Relaxed point defects in Y5ZrN6 (C2/m)

Each is one defect in a periodic cell, named by the atoms that it adds and removes. Nearby atoms may have rearranged, and its site needn't be the most stable one. Unless it was free, the lattice is the bulk crystal's, which may come from another functional.

One N vacancy (N29Y25Zr5), relaxed in r2SCAN:
59
Lattice="-7.8915 0 5.5791 -6.9018 5.123 -5.5758 -13.8036 0 -11.1517" pbc="T T T"
N -17.789 3.482 -12.591
Y -16.76 1.708 -11.161
Y -16.761 5.113 -11.173
Y -19.722 3.414 -11.15
Y -13.803 3.422 -11.141
N -15.844 0.015 -9.705
N -18.707 1.628 -9.726
N -12.783 1.645 -9.703
N -21.649 3.485 -9.704
N -15.731 3.495 -9.701
N -24.735 5.121 -9.71
N -18.812 5.122 -9.719
Zr -11.831 0.003 -8.364
Y -20.712 1.712 -8.355
Y -14.819 1.659 -8.4
Y -23.669 3.413 -8.365
Y -17.74 3.417 -8.36
Y -11.771 3.41 -8.396
Zr -20.717 5.108 -8.347
N -19.639 0 -7.012
N -13.726 0.004 -7.01
N -22.723 1.633 -7.015
N -16.794 1.644 -7.009
N -10.894 1.645 -7.017
N -19.76 3.486 -7.01
N -22.602 5.121 -7.01
N -16.67 5.121 -7.018
N -10.777 5.121 -7.008
Y -15.776 0.003 -5.573
Y -18.742 1.695 -5.583
Y -9.867 3.425 -5.582
Y -12.782 1.636 -5.518
Y -15.83 3.414 -5.532
N -6.009 0.002 -4.132
N -14.755 1.641 -4.137
N -8.828 1.625 -4.123
N -17.717 3.479 -4.139
N -11.793 3.482 -4.139
N -5.88 3.488 -4.139
N -14.866 5.121 -4.144
Zr -7.949 0.104 -2.878
Y -16.756 1.697 -2.78
Y -10.864 1.717 -2.773
Y -4.935 1.702 -2.786
Y -13.809 3.415 -2.793
Y -7.885 3.429 -2.784
Zr -10.853 5.113 -2.771
N -12.859 1.636 -1.437
N -6.949 1.628 -1.448
N -15.82 3.487 -1.438
N -9.903 3.488 -1.44
Y -11.842 0.008 -0.003
Y -5.884 0.038 0.047
Y -14.783 1.717 -0.017
Y -8.873 1.693 -0.004
Y -11.832 3.421 0.009
Y -14.786 5.119 -0.005
N -10.809 1.637 1.442
Zr -9.852 0.014 2.803
